Relaxed structures from a DFT study of WOI2 adsorbed on Si-terminated tetragonal WSi2(112)

They can include metastable forms and reference structures, such as a clean host or a free molecule. Learned potentials proposed many of the starting structures, and made any amorphous part.

A slab (I2OSi60W25), relaxed in rev-vdW-DF2 with the first 48 atoms held:
88
Lattice="12.8777 0 0 -3.2607 9.6582 0 0 0 25" pbc="T T F"
Si 3.079 3.092 6
Si 9.518 3.092 6
Si -0.154 6.311 6
Si 6.285 6.311 6
Si 3.051 9.531 6
Si 9.49 9.531 6
Si 5.51 2.3 6.67
Si 11.949 2.3 6.67
Si 2.276 5.519 6.67
Si 8.715 5.519 6.67
Si -0.957 8.739 6.67
Si 5.482 8.739 6.67
W 1.479 1.485 7.322
W 7.918 1.485 7.322
W 4.685 4.705 7.322
W 11.124 4.705 7.322
W 1.451 7.924 7.322
W 7.89 7.924 7.322
Si 3.887 0.671 7.973
Si 10.326 0.671 7.973
Si 0.654 3.89 7.973
Si 7.093 3.89 7.973
Si 3.86 7.109 7.973
Si 10.299 7.109 7.973
Si 3.085 3.098 8.643
Si 9.524 3.098 8.643
Si -0.148 6.317 8.643
Si 6.29 6.317 8.643
Si 3.057 9.537 8.643
Si 9.496 9.537 8.643
W 5.493 2.283 9.294
W 11.932 2.283 9.294
W 2.26 5.503 9.294
W 8.699 5.503 9.294
W -0.973 8.722 9.294
W 5.465 8.722 9.294
Si 1.462 1.468 9.946
Si 7.901 1.468 9.946
Si 4.668 4.688 9.946
Si 11.107 4.688 9.946
Si 1.435 7.907 9.946
Si 7.874 7.907 9.946
Si 3.893 0.676 10.616
Si 10.332 0.676 10.616
Si 0.66 3.896 10.616
Si 7.099 3.896 10.616
Si 3.866 7.115 10.616
Si 10.304 7.115 10.616
W 6.278 6.306 11.249
W 3.07 3.093 11.271
W 9.516 3.112 11.3
W -0.144 6.3 11.264
W 3.064 9.524 11.286
W 9.483 9.525 11.32
Si 5.509 2.293 11.87
Si 11.933 2.298 11.876
Si 2.266 5.524 11.871
Si 8.69 5.525 11.879
Si -0.957 8.726 11.874
Si 5.479 8.732 11.885
Si 7.877 7.885 12.601
Si 1.486 1.467 12.717
Si 7.909 1.454 12.747
Si 4.661 4.657 12.72
Si 11.121 4.687 12.743
Si 1.426 7.894 12.828
W 3.904 0.695 13.162
W 10.353 0.686 13.162
W 0.681 3.928 13.19
W 7.112 3.911 13.172
W 3.907 7.127 13.195
W 10.309 7.122 13.155
Si 3.078 3.032 13.893
Si 9.521 3.001 13.929
Si 6.264 6.233 13.881
Si -0.19 6.296 13.885
Si 3.044 9.506 13.896
Si 9.476 9.454 14.034
Si -0.709 2.209 14.346
Si 5.637 2.271 14.36
Si 8.988 5.333 14.44
Si 2.477 5.434 14.359
Si 5.64 8.653 14.413
Si -0.852 8.744 14.482
W 7.925 7.831 15.183
O 8.546 6.123 15.865
I -0.71 8.679 16.988
I 7.861 9.404 17.333

A slab (I2OSi60W25), relaxed in rev-vdW-DF2 with the first 48 atoms held:
88
Lattice="12.8777 0 0 -3.2607 9.6582 0 0 0 25" pbc="T T F"
Si 3.079 3.092 6
Si 9.518 3.092 6
Si -0.154 6.311 6
Si 6.285 6.311 6
Si 3.051 9.531 6
Si 9.49 9.531 6
Si 5.51 2.3 6.67
Si 11.949 2.3 6.67
Si 2.276 5.519 6.67
Si 8.715 5.519 6.67
Si -0.957 8.739 6.67
Si 5.482 8.739 6.67
W 1.479 1.485 7.322
W 7.918 1.485 7.322
W 4.685 4.705 7.322
W 11.124 4.705 7.322
W 1.451 7.924 7.322
W 7.89 7.924 7.322
Si 3.887 0.671 7.973
Si 10.326 0.671 7.973
Si 0.654 3.89 7.973
Si 7.093 3.89 7.973
Si 3.86 7.109 7.973
Si 10.299 7.109 7.973
Si 3.085 3.098 8.643
Si 9.524 3.098 8.643
Si -0.148 6.317 8.643
Si 6.29 6.317 8.643
Si 3.057 9.537 8.643
Si 9.496 9.537 8.643
W 5.493 2.283 9.294
W 11.932 2.283 9.294
W 2.26 5.503 9.294
W 8.699 5.503 9.294
W -0.973 8.722 9.294
W 5.465 8.722 9.294
Si 1.462 1.468 9.946
Si 7.901 1.468 9.946
Si 4.668 4.688 9.946
Si 11.107 4.688 9.946
Si 1.435 7.907 9.946
Si 7.874 7.907 9.946
Si 3.893 0.676 10.616
Si 10.332 0.676 10.616
Si 0.66 3.896 10.616
Si 7.099 3.896 10.616
Si 3.866 7.115 10.616
Si 10.304 7.115 10.616
W 9.502 3.097 11.239
W 3.075 3.09 11.274
W -0.148 6.31 11.268
W 6.283 6.306 11.253
W 3.058 9.538 11.306
W 9.477 9.527 11.301
Si 5.513 2.3 11.879
Si 11.926 2.312 11.873
Si 2.273 5.51 11.873
Si 8.719 5.512 11.911
Si -0.965 8.722 11.883
Si 5.486 8.714 11.877
Si 7.865 7.904 12.591
Si 1.454 1.489 12.725
Si 7.898 1.498 12.743
Si 4.643 4.697 12.736
Si 11.061 4.682 12.815
Si 1.408 7.904 12.758
W 3.909 0.71 13.189
W 10.341 0.692 13.172
W 0.675 3.93 13.181
W 7.143 3.938 13.202
W 3.889 7.123 13.172
W 10.313 7.138 13.178
Si 3.013 3.101 13.892
Si 9.487 3.076 13.88
Si -0.227 6.312 13.897
Si 6.252 6.312 13.891
Si 2.951 9.527 13.918
Si 9.447 9.536 13.979
Si 11.935 2.408 14.366
Si 5.401 2.589 14.358
Si 2.197 5.735 14.366
Si -1.022 8.918 14.368
Si 5.25 9.041 14.433
Si 8.682 5.704 14.658
W 7.755 8.093 15.131
O 6.032 8.627 15.864
I 9.397 4.473 16.825
I 9.36 8.407 17.245

A slab (I2OSi60W25), relaxed in rev-vdW-DF2 with the first 48 atoms held:
88
Lattice="12.8777 0 0 -3.2607 9.6582 0 0 0 25" pbc="T T F"
Si 3.079 3.092 6
Si 9.518 3.092 6
Si -0.154 6.311 6
Si 6.285 6.311 6
Si 3.051 9.531 6
Si 9.49 9.531 6
Si 5.51 2.3 6.67
Si 11.949 2.3 6.67
Si 2.276 5.519 6.67
Si 8.715 5.519 6.67
Si -0.957 8.739 6.67
Si 5.482 8.739 6.67
W 1.479 1.485 7.322
W 7.918 1.485 7.322
W 4.685 4.705 7.322
W 11.124 4.705 7.322
W 1.451 7.924 7.322
W 7.89 7.924 7.322
Si 3.887 0.671 7.973
Si 10.326 0.671 7.973
Si 0.654 3.89 7.973
Si 7.093 3.89 7.973
Si 3.86 7.109 7.973
Si 10.299 7.109 7.973
Si 3.085 3.098 8.643
Si 9.524 3.098 8.643
Si -0.148 6.317 8.643
Si 6.29 6.317 8.643
Si 3.057 9.537 8.643
Si 9.496 9.537 8.643
W 5.493 2.283 9.294
W 11.932 2.283 9.294
W 2.26 5.503 9.294
W 8.699 5.503 9.294
W -0.973 8.722 9.294
W 5.465 8.722 9.294
Si 1.462 1.468 9.946
Si 7.901 1.468 9.946
Si 4.668 4.688 9.946
Si 11.107 4.688 9.946
Si 1.435 7.907 9.946
Si 7.874 7.907 9.946
Si 3.893 0.676 10.616
Si 10.332 0.676 10.616
Si 0.66 3.896 10.616
Si 7.099 3.896 10.616
Si 3.866 7.115 10.616
Si 10.304 7.115 10.616
W -0.158 6.303 11.248
W 3.068 3.107 11.279
W 9.517 3.086 11.273
W 6.29 6.313 11.265
W 3.043 9.524 11.319
W 9.496 9.538 11.306
Si 5.495 2.303 11.877
Si 11.947 2.294 11.875
Si 2.275 5.517 11.886
Si 8.708 5.517 11.873
Si -0.952 8.714 11.877
Si 5.481 8.72 11.875
Si 1.413 7.91 12.601
Si 7.895 1.49 12.717
Si 11.074 4.688 12.715
Si 1.46 1.49 12.76
Si 4.657 4.691 12.796
Si 7.851 7.901 12.769
W 3.901 0.678 13.156
W 10.346 0.706 13.188
W 0.683 3.934 13.198
W 7.112 3.918 13.162
W 3.881 7.135 13.163
W 10.325 7.123 13.169
Si 3.084 3.062 13.888
Si 9.442 3.094 13.897
Si -0.222 6.288 13.88
Si 6.227 6.31 13.898
Si 9.409 9.529 13.921
Si 2.975 9.52 14.032
Si 11.822 2.57 14.358
Si 2.209 5.662 14.416
Si 8.661 5.671 14.36
Si 5.397 8.941 14.353
Si -1.14 9 14.439
Si 5.537 2.392 14.49
W 1.364 7.954 15.179
O -0.35 8.56 15.864
I 5.457 2.523 16.996
I 2.937 7.871 17.325

A slab (I2OSi60W25), relaxed in rev-vdW-DF2 with the first 48 atoms held:
88
Lattice="12.8777 0 0 -3.2607 9.6582 0 0 0 25" pbc="T T F"
Si 3.079 3.092 6
Si 9.518 3.092 6
Si -0.154 6.311 6
Si 6.285 6.311 6
Si 3.051 9.531 6
Si 9.49 9.531 6
Si 5.51 2.3 6.67
Si 11.949 2.3 6.67
Si 2.276 5.519 6.67
Si 8.715 5.519 6.67
Si -0.957 8.739 6.67
Si 5.482 8.739 6.67
W 1.479 1.485 7.322
W 7.918 1.485 7.322
W 4.685 4.705 7.322
W 11.124 4.705 7.322
W 1.451 7.924 7.322
W 7.89 7.924 7.322
Si 3.887 0.671 7.973
Si 10.326 0.671 7.973
Si 0.654 3.89 7.973
Si 7.093 3.89 7.973
Si 3.86 7.109 7.973
Si 10.299 7.109 7.973
Si 3.085 3.098 8.643
Si 9.524 3.098 8.643
Si -0.148 6.317 8.643
Si 6.29 6.317 8.643
Si 3.057 9.537 8.643
Si 9.496 9.537 8.643
W 5.493 2.283 9.294
W 11.932 2.283 9.294
W 2.26 5.503 9.294
W 8.699 5.503 9.294
W -0.973 8.722 9.294
W 5.465 8.722 9.294
Si 1.462 1.468 9.946
Si 7.901 1.468 9.946
Si 4.668 4.688 9.946
Si 11.107 4.688 9.946
Si 1.435 7.907 9.946
Si 7.874 7.907 9.946
Si 3.893 0.676 10.616
Si 10.332 0.676 10.616
Si 0.66 3.896 10.616
Si 7.099 3.896 10.616
Si 3.866 7.115 10.616
Si 10.304 7.115 10.616
W 3.069 3.09 11.313
W 9.518 3.097 11.281
W -0.164 6.308 11.31
W 6.281 6.311 11.274
W 3.055 9.522 11.273
W 9.484 9.531 11.273
Si 5.518 2.3 11.914
Si 11.934 2.301 11.859
Si 2.293 5.477 11.94
Si 8.709 5.522 11.874
Si -0.967 8.726 11.871
Si 5.471 8.745 11.872
Si 1.461 1.465 12.573
Si 11.083 4.66 12.735
Si 7.855 7.897 12.734
Si 1.42 7.952 12.663
Si 7.894 1.474 12.752
Si 4.696 4.741 12.782
W 3.9 0.672 13.163
W 10.336 0.715 13.17
W 0.65 3.896 13.203
W 7.14 3.927 13.162
W 3.909 7.176 13.184
W 10.332 7.151 13.199
Si 3.426 3.007 13.917
Si 9.479 3.086 13.896
Si 6.304 6.29 13.908
Si 3.02 9.549 13.892
Si 9.411 9.524 13.901
Si -0.293 6.198 13.967
Si 11.904 2.327 14.433
Si 8.833 5.525 14.38
Si 2.008 6.196 14.408
Si 5.634 8.727 14.372
Si -0.99 8.909 14.408
Si 5.708 2.308 14.504
O 2.045 3.416 14.838
W 1.35 1.494 15.106
I -0.559 2.514 17.036
I -1.156 9.319 17.101

A slab (I2OSi60W25), relaxed in rev-vdW-DF2 with the first 48 atoms held:
88
Lattice="12.8777 0 0 -3.2607 9.6582 0 0 0 25" pbc="T T F"
Si 3.079 3.092 6
Si 9.518 3.092 6
Si -0.154 6.311 6
Si 6.285 6.311 6
Si 3.051 9.531 6
Si 9.49 9.531 6
Si 5.51 2.3 6.67
Si 11.949 2.3 6.67
Si 2.276 5.519 6.67
Si 8.715 5.519 6.67
Si -0.957 8.739 6.67
Si 5.482 8.739 6.67
W 1.479 1.485 7.322
W 7.918 1.485 7.322
W 4.685 4.705 7.322
W 11.124 4.705 7.322
W 1.451 7.924 7.322
W 7.89 7.924 7.322
Si 3.887 0.671 7.973
Si 10.326 0.671 7.973
Si 0.654 3.89 7.973
Si 7.093 3.89 7.973
Si 3.86 7.109 7.973
Si 10.299 7.109 7.973
Si 3.085 3.098 8.643
Si 9.524 3.098 8.643
Si -0.148 6.317 8.643
Si 6.29 6.317 8.643
Si 3.057 9.537 8.643
Si 9.496 9.537 8.643
W 5.493 2.283 9.294
W 11.932 2.283 9.294
W 2.26 5.503 9.294
W 8.699 5.503 9.294
W -0.973 8.722 9.294
W 5.465 8.722 9.294
Si 1.462 1.468 9.946
Si 7.901 1.468 9.946
Si 4.668 4.688 9.946
Si 11.107 4.688 9.946
Si 1.435 7.907 9.946
Si 7.874 7.907 9.946
Si 3.893 0.676 10.616
Si 10.332 0.676 10.616
Si 0.66 3.896 10.616
Si 7.099 3.896 10.616
Si 3.866 7.115 10.616
Si 10.304 7.115 10.616
W 3.084 3.063 11.307
W 9.522 3.085 11.293
W -0.16 6.335 11.306
W 6.28 6.308 11.273
W 3.042 9.533 11.282
W 9.487 9.517 11.253
Si 5.502 2.282 11.896
Si 11.948 2.28 11.884
Si 2.264 5.524 11.892
Si 8.7 5.512 11.877
Si 5.475 8.742 11.877
Si -0.988 8.754 11.877
Si 1.447 1.441 12.581
Si 4.699 4.693 12.72
Si 11.105 4.66 12.703
Si 1.452 7.903 12.745
Si 7.883 7.886 12.735
Si 7.909 1.454 12.776
W 0.702 3.877 13.141
W 3.888 0.732 13.244
W 10.376 0.694 13.189
W 7.12 3.922 13.184
W 10.314 7.13 13.177
W 3.89 7.156 13.187
Si 3.087 3.126 13.939
Si 9.527 3.065 13.912
Si -0.142 6.096 13.941
Si 6.289 6.25 13.901
Si 3.064 9.497 13.899
Si 9.471 9.463 13.986
Si -0.64 8.332 14.304
Si 5.752 2.224 14.413
Si 12.075 2.24 14.41
Si 2.604 5.402 14.44
Si 8.914 5.453 14.382
Si 5.773 8.609 14.37
W 1.512 1.565 15.114
O 2.903 0.063 15.217
I 1.884 3.573 16.967
I 0.167 0.07 17.11

A slab (I2OSi60W25), relaxed in rev-vdW-DF2 with the first 48 atoms held:
88
Lattice="12.8777 0 0 -3.2607 9.6582 0 0 0 25" pbc="T T F"
Si 3.079 3.092 6
Si 9.518 3.092 6
Si -0.154 6.311 6
Si 6.285 6.311 6
Si 3.051 9.531 6
Si 9.49 9.531 6
Si 5.51 2.3 6.67
Si 11.949 2.3 6.67
Si 2.276 5.519 6.67
Si 8.715 5.519 6.67
Si -0.957 8.739 6.67
Si 5.482 8.739 6.67
W 1.479 1.485 7.322
W 7.918 1.485 7.322
W 4.685 4.705 7.322
W 11.124 4.705 7.322
W 1.451 7.924 7.322
W 7.89 7.924 7.322
Si 3.887 0.671 7.973
Si 10.326 0.671 7.973
Si 0.654 3.89 7.973
Si 7.093 3.89 7.973
Si 3.86 7.109 7.973
Si 10.299 7.109 7.973
Si 3.085 3.098 8.643
Si 9.524 3.098 8.643
Si -0.148 6.317 8.643
Si 6.29 6.317 8.643
Si 3.057 9.537 8.643
Si 9.496 9.537 8.643
W 5.493 2.283 9.294
W 11.932 2.283 9.294
W 2.26 5.503 9.294
W 8.699 5.503 9.294
W -0.973 8.722 9.294
W 5.465 8.722 9.294
Si 1.462 1.468 9.946
Si 7.901 1.468 9.946
Si 4.668 4.688 9.946
Si 11.107 4.688 9.946
Si 1.435 7.907 9.946
Si 7.874 7.907 9.946
Si 3.893 0.676 10.616
Si 10.332 0.676 10.616
Si 0.66 3.896 10.616
Si 7.099 3.896 10.616
Si 3.866 7.115 10.616
Si 10.304 7.115 10.616
W 9.49 9.528 11.246
W 3.07 3.073 11.282
W 9.523 3.09 11.277
W -0.168 6.315 11.268
W 6.283 6.311 11.271
W 3.042 9.535 11.269
Si 5.499 2.291 11.901
Si 11.929 2.31 11.908
Si 2.256 5.526 11.885
Si 8.724 5.496 11.865
Si -0.955 8.717 11.948
Si 5.474 8.739 11.873
Si 1.47 1.459 12.53
Si 4.67 4.695 12.735
Si 7.847 7.903 12.739
Si 7.876 1.474 12.796
Si 11.119 4.676 12.815
Si 1.413 7.916 12.787
W 10.337 0.693 13.176
W 0.711 3.886 13.194
W 7.112 3.922 13.18
W 3.893 7.145 13.173
W 10.322 7.128 13.197
W 3.898 0.726 13.275
Si 9.425 9.6 13.795
Si 9.509 3.098 13.891
Si 3.067 3.17 13.946
Si -0.11 6.288 13.887
Si 6.234 6.311 13.893
Si 3.028 9.53 13.868
Si 8.621 5.697 14.346
Si 5.512 2.438 14.434
Si 2.373 5.565 14.415
Si 5.491 8.842 14.388
Si 12.001 2.279 14.524
Si -1.542 8.574 14.885
W 1.45 1.562 15.03
O 2.997 0.013 15.054
I 2.789 3.041 16.972
I -2.514 9.27 17.184
